Relaxed surfaces of AgAu5 (C2/m)

Miller indices refer to the conventional cell with roughly a = 5.0 Å, b = 8.7 Å, c = 5.0 Å, beta = 109.5°. A slab's termination, or an adsorbate's site, needn't be the most stable one. Unless it was free, the lattice is the bulk crystal's, which may come from another functional.

A (001) slab with O2H added as an adsorbate (Ag6Au30HO2), relaxed in r2SCAN with the first 18 atoms held:
39
Lattice="-7.5829 4.3848 0 -0.0118 -8.7696 0 0 0 21.494" pbc="T T F"
Au -6.759 -2.94 5.949
Au -1.7 -2.94 5.949
Au -4.224 1.445 5.949
Au -1.718 -5.872 5.952
Au -4.232 -4.418 5.952
Au -4.242 -1.487 5.952
Au -6.756 -0.033 5.952
Au -1.697 -0.033 5.952
Au -6.765 2.897 5.952
Au -0.867 -7.341 8.315
Ag -3.399 -5.878 8.315
Au -5.93 -4.414 8.315
Au -0.871 -4.414 8.315
Au -3.391 -2.957 8.315
Ag -5.922 -1.493 8.315
Ag -0.863 -1.493 8.315
Au -3.395 -0.029 8.315
Au -5.915 1.428 8.315
Au -2.563 -4.427 10.643
Au -5.115 -2.973 10.645
Au -2.54 -1.52 10.639
Au -0.029 -0.026 10.642
Au -0.013 -5.873 10.689
Au -0.032 -2.972 10.689
Au -5.072 -0.037 10.702
Au -2.589 1.417 10.664
Au -5.086 2.847 10.689
Au -1.75 -5.915 13.012
Au -4.25 -4.454 13.004
Au -4.199 -1.607 12.975
Au -6.827 -0.181 13.044
Au -1.752 -0.064 13.022
Au -6.853 2.989 12.983
Ag -6.777 -2.991 13.102
Ag -1.717 -3.002 13.062
Ag -4.176 1.402 13.133
O -5.688 0.698 14.751
O -6.288 1.931 15.25
H -7.018 1.587 15.786

A (001) slab with O2H added as an adsorbate (Ag6Au30HO2), relaxed in r2SCAN with the first 18 atoms held:
39
Lattice="-7.5829 4.3848 0 -0.0118 -8.7696 0 0 0 21.494" pbc="T T F"
Au -6.759 -2.94 5.949
Au -1.7 -2.94 5.949
Au -4.224 1.445 5.949
Au -1.718 -5.872 5.952
Au -4.232 -4.418 5.952
Au -4.242 -1.487 5.952
Au -6.756 -0.033 5.952
Au -1.697 -0.033 5.952
Au -6.765 2.897 5.952
Au -0.867 -7.341 8.315
Ag -3.399 -5.878 8.315
Au -5.93 -4.414 8.315
Au -0.871 -4.414 8.315
Au -3.391 -2.957 8.315
Ag -5.922 -1.493 8.315
Ag -0.863 -1.493 8.315
Au -3.395 -0.029 8.315
Au -5.915 1.428 8.315
Au -0.017 -5.886 10.647
Au -2.543 -4.403 10.647
Au -5.089 -2.954 10.647
Au -5.072 -0.028 10.641
Au -0.04 -2.939 10.692
Au -2.522 -1.503 10.694
Au -0.013 -0.024 10.703
Au -2.548 1.401 10.678
Au -5.092 2.872 10.674
Au -1.683 -5.84 13.012
Au -4.212 -4.378 13.007
Au -4.244 -1.472 13
Au -6.737 -0.03 13.006
Au -1.774 0.105 13.046
Au -6.601 2.903 13.039
Ag -1.74 -3.019 13.068
Ag -6.734 -2.902 13.053
Ag -4.222 1.441 13.09
O -0.496 -0.88 14.672
O -1.244 -2.024 15.221
H -0.55 -2.458 15.738
